Relaxed structures: I-42m Cu2HgSiTe4(001) on F-43m BeSe(110)

3 cells of Cu2HgSiTe4(001) on 6 of BeSe(110), with [010] along [1-1-2]; the film is strained by +3.1% and −2.8% in the plane and −0.2% along its normal. The learned potential PET-MAD placed the film on the substrate, for up to three pairs of terminations. DFT then relaxed up to 6 Å on each side of the interface, with the rest of the substrate held and the rest of the film rigid, and the same atoms of each slab alone.

The interface (60 Be, 24 Cu, 12 Hg, 60 Se, 12 Si and 48 Te atoms), relaxed in r2SCAN+rVV10:
216
Lattice="3.6455 5.1555 0 -14.582 10.311 0 0 0 53.76" pbc="T T F"
Se 0.002 1.208 6.551
Se -7.289 6.363 6.551
Se -3.643 6.363 6.551
Se 0.002 6.363 6.551
Se -10.934 11.519 6.551
Se -7.289 11.519 6.551
Be -1.821 2.209 7.099
Be -9.112 7.365 7.099
Be -5.466 7.365 7.099
Be -1.821 7.365 7.099
Be -12.757 12.52 7.099
Be -9.112 12.52 7.099
Be 0.003 0.011 8.429
Be -7.288 5.167 8.429
Be -3.643 5.167 8.429
Be 0.003 5.167 8.429
Be -10.934 10.322 8.429
Be -7.288 10.322 8.429
Se -5.467 3.871 8.491
Se -1.821 3.871 8.491
Se 1.824 3.871 8.491
Se -12.758 9.027 8.491
Se -9.112 9.027 8.491
Se -5.467 9.027 8.491
Se 0.001 1.28 10.298
Be -1.821 2.573 10.32
Se -7.29 6.436 10.298
Se -3.645 6.436 10.298
Se 0.001 6.436 10.298
Be -9.112 7.729 10.32
Be -5.467 7.729 10.32
Be -1.821 7.729 10.32
Se -10.936 11.591 10.298
Se -7.29 11.591 10.298
Be -12.758 12.884 10.32
Be -9.112 12.884 10.32
Be 0 0 12.12
Se -5.468 3.867 12.12
Se -1.823 3.867 12.12
Se 1.823 3.867 12.12
Be -7.291 5.155 12.12
Be -3.646 5.155 12.12
Be 0 5.155 12.12
Se -12.759 9.022 12.12
Se -9.114 9.022 12.12
Se -5.468 9.022 12.12
Be -10.937 10.311 12.12
Be -7.291 10.311 12.12
Se 0 1.289 13.942
Be -1.823 2.578 13.942
Be 1.823 2.578 13.942
Se -7.291 6.444 13.942
Se -3.646 6.444 13.942
Se 0 6.444 13.942
Be -9.114 7.733 13.942
Be -5.468 7.733 13.942
Be -1.823 7.733 13.942
Se -10.937 11.6 13.942
Se -7.291 11.6 13.942
Be -9.114 12.889 13.942
Be 0 0 15.765
Se -5.468 3.867 15.765
Se -1.823 3.867 15.765
Se 1.823 3.867 15.765
Be -7.291 5.155 15.765
Be -3.646 5.155 15.765
Be 0 5.155 15.765
Se -12.759 9.022 15.765
Se -9.114 9.022 15.765
Se -5.468 9.022 15.765
Be -10.937 10.311 15.765
Be -7.291 10.311 15.765
Se 0 1.289 17.588
Be -1.823 2.578 17.588
Be 1.823 2.578 17.588
Se -7.291 6.444 17.588
Se -3.646 6.444 17.588
Se 0 6.444 17.588
Be -9.114 7.733 17.588
Be -5.468 7.733 17.588
Be -1.823 7.733 17.588
Se -10.937 11.6 17.588
Se -7.291 11.6 17.588
Be -9.114 12.889 17.588
Se -1.824 3.857 19.396
Se 1.829 3.857 19.416
Be -3.649 5.144 19.388
Be 0.003 5.141 19.378
Se -9.113 9.017 19.408
Se -5.47 9.015 19.417
Se -1.829 9.011 19.41
Be -14.573 10.305 19.395
Be -10.937 10.312 19.402
Be -7.295 10.314 19.401
Be -3.649 10.31 19.394
Se -9.11 14.166 19.424
Se 0.006 1.302 21.221
Be -1.819 2.581 21.246
Se -3.654 6.433 21.225
Se -0.002 6.45 21.192
Se -7.282 6.453 21.228
Be -1.826 7.706 21.244
Se -10.94 11.612 21.244
Se -7.29 11.615 21.235
Be 1.823 2.59 21.288
Be -5.46 7.746 21.285
Be -9.113 7.752 21.275
Be -9.119 12.908 21.311
Be -0.029 4.829 22.605
Be -3.642 9.979 22.644
Be -3.626 4.815 22.663
Be -10.941 9.976 22.669
Be -7.279 9.989 22.665
Be -10.939 15.182 22.689
Se -1.822 3.765 23.103
Se -1.816 8.907 23.12
Se -9.103 8.952 23.127
Se 1.797 3.852 23.152
Se -5.444 8.951 23.157
Se -9.132 14.119 23.187
Cu -2.163 8.089 25.567
Cu 2.564 4.464 25.838
Te -1.064 1.72 26.231
Te -2.17 5.718 26.254
Cu -7.098 11.384 26.34
Te -6.051 5.262 26.408
Te -10.871 8.639 26.415
Te -7.019 8.975 26.4
Te -11.773 12.39 26.37
Hg 0.22 6.258 27.78
Hg -4.697 9.689 27.915
Hg -9.531 13.119 27.945
Si 0.823 1.92 27.954
Si -4.059 5.444 27.968
Si -8.94 8.826 28.053
Te -3.768 3.408 29.491
Te 0.516 3.946 29.489
Te -8.647 6.837 29.595
Te -4.339 7.393 29.569
Te -13.508 10.282 29.566
Te -9.2 10.814 29.602
Cu -1.632 3.677 30.914
Cu 2.621 4.538 30.88
Cu -6.493 7.114 30.914
Cu -2.24 7.975 30.88
Cu -11.354 10.551 30.914
Cu -7.101 11.412 30.88
Te -1.499 1.492 32.245
Te -6.36 4.929 32.245
Te -1.752 5.867 32.241
Te -11.221 8.366 32.245
Te -6.613 9.304 32.241
Te -11.474 12.741 32.241
Si 0.195 6.253 33.833
Si -4.665 9.69 33.833
Si -9.526 13.127 33.833
Hg 0.807 1.956 33.852
Hg -4.053 5.393 33.852
Hg -8.914 8.83 33.852
Te -3.734 3.051 35.436
Te 0.473 4.296 35.437
Te -8.595 6.488 35.436
Te -4.388 7.733 35.437
Te -13.456 9.925 35.436
Te -9.249 11.17 35.437
Cu -1.633 3.679 36.765
Cu 2.621 4.537 36.799
Cu -6.493 7.116 36.765
Cu -2.24 7.973 36.799
Cu -11.354 10.553 36.765
Cu -7.1 11.411 36.799
Te -1.145 1.571 38.126
Te -6.005 5.008 38.126
Te -2.107 5.788 38.13
Te -10.866 8.445 38.126
Te -6.968 9.225 38.13
Te -11.828 12.662 38.13
Si 0.803 1.956 39.718
Si -4.058 5.394 39.718
Hg 0.2 6.252 39.737
Si -8.918 8.831 39.718
Hg -4.661 9.689 39.737
Hg -9.522 13.126 39.737
Te -3.78 3.437 41.322
Te 0.519 3.91 41.321
Te -8.641 6.874 41.322
Te -4.342 7.347 41.321
Te -13.502 10.311 41.322
Te -9.203 10.784 41.321
Cu -1.632 3.677 42.684
Cu 2.621 4.538 42.65
Cu -6.493 7.114 42.684
Cu -2.24 7.975 42.65
Cu -11.354 10.551 42.684
Cu -7.101 11.412 42.65
Te -1.476 1.505 44.014
Te -6.337 4.942 44.014
Te -1.775 5.856 44.006
Te -11.198 8.379 44.014
Te -6.636 9.293 44.006
Te -11.496 12.73 44.006
Si 0.195 6.252 45.566
Si -4.666 9.689 45.566
Si -9.527 13.126 45.566
Hg 0.807 1.956 45.734
Hg -4.053 5.393 45.734
Hg -8.914 8.83 45.734
Te -3.939 2.945 47.23
Cu -1.638 3.697 47.152
Te 0.681 4.4 47.231
Te -8.8 6.382 47.23
Cu -6.499 7.134 47.152
Te -4.18 7.837 47.231
Te -13.661 9.819 47.23
Cu -11.36 10.571 47.152
Te -9.041 11.274 47.231

The strained slab of I-42m Cu2HgSiTe4(001) alone (24 Cu, 12 Hg, 12 Si and 48 Te atoms), relaxed in r2SCAN+rVV10:
96
Lattice="3.6455 5.1555 0 -14.582 10.311 0 0 0 34.56" pbc="T T F"
Te -1.115 1.794 6.823
Te -5.977 5.232 6.823
Te -2.133 5.567 6.822
Te -10.837 8.668 6.822
Te -6.993 9.003 6.821
Te -11.853 12.439 6.822
Cu 2.603 4.538 6.879
Cu -2.258 7.977 6.879
Cu -7.119 11.413 6.878
Hg 0.203 6.238 8.363
Hg -4.658 9.675 8.363
Hg -9.518 13.112 8.363
Si 0.809 1.947 8.485
Si -4.053 5.385 8.486
Si -8.913 8.822 8.485
Te -3.776 3.392 10.052
Te 0.529 3.937 10.057
Te -8.637 6.829 10.052
Te -4.331 7.374 10.057
Te -13.498 10.265 10.052
Te -9.192 10.811 10.057
Cu -1.624 3.666 11.415
Cu 2.628 4.527 11.381
Cu -6.485 7.103 11.415
Cu -2.232 7.964 11.381
Cu -11.346 10.54 11.415
Cu -7.093 11.401 11.381
Te -1.492 1.48 12.746
Te -6.352 4.917 12.746
Te -1.745 5.855 12.742
Te -11.213 8.354 12.746
Te -6.605 9.292 12.742
Te -11.466 12.729 12.742
Si 0.203 6.241 14.334
Si -4.657 9.678 14.334
Si -9.518 13.115 14.334
Hg 0.815 1.944 14.353
Hg -4.045 5.381 14.353
Hg -8.906 8.819 14.353
Te -3.726 3.04 15.937
Te 0.48 4.284 15.937
Te -8.587 6.477 15.937
Te -4.38 7.721 15.937
Te -13.448 9.914 15.937
Te -9.241 11.158 15.937
Cu -1.625 3.667 17.266
Cu 2.629 4.525 17.299
Cu -6.486 7.104 17.266
Cu -2.232 7.962 17.299
Cu -11.346 10.541 17.266
Cu -7.093 11.399 17.299
Te -1.137 1.559 18.627
Te -5.998 4.996 18.627
Te -2.099 5.776 18.631
Te -10.858 8.433 18.627
Te -6.96 9.213 18.631
Te -11.82 12.65 18.631
Si 0.811 1.945 20.219
Si -4.05 5.382 20.219
Hg 0.207 6.241 20.238
Si -8.911 8.819 20.219
Hg -4.653 9.678 20.238
Hg -9.514 13.115 20.238
Te -3.773 3.425 21.822
Te 0.527 3.899 21.822
Te -8.633 6.862 21.822
Te -4.334 7.336 21.822
Te -13.494 10.299 21.822
Te -9.195 10.773 21.822
Cu -1.624 3.666 23.184
Cu 2.628 4.527 23.151
Cu -6.485 7.103 23.184
Cu -2.232 7.964 23.151
Cu -11.346 10.54 23.184
Cu -7.093 11.401 23.151
Te -1.469 1.493 24.514
Te -6.329 4.93 24.514
Te -1.767 5.844 24.507
Te -11.19 8.367 24.514
Te -6.628 9.281 24.507
Te -11.488 12.718 24.507
Si 0.202 6.24 26.066
Si -4.658 9.677 26.066
Si -9.519 13.114 26.066
Hg 0.815 1.944 26.235
Hg -4.045 5.381 26.235
Hg -8.906 8.818 26.235
Te -3.932 2.934 27.731
Cu -1.631 3.685 27.653
Te 0.688 4.388 27.732
Te -8.792 6.371 27.731
Cu -6.491 7.122 27.653
Te -4.172 7.825 27.732
Te -13.653 9.808 27.731
Cu -11.352 10.559 27.653
Te -9.033 11.262 27.732
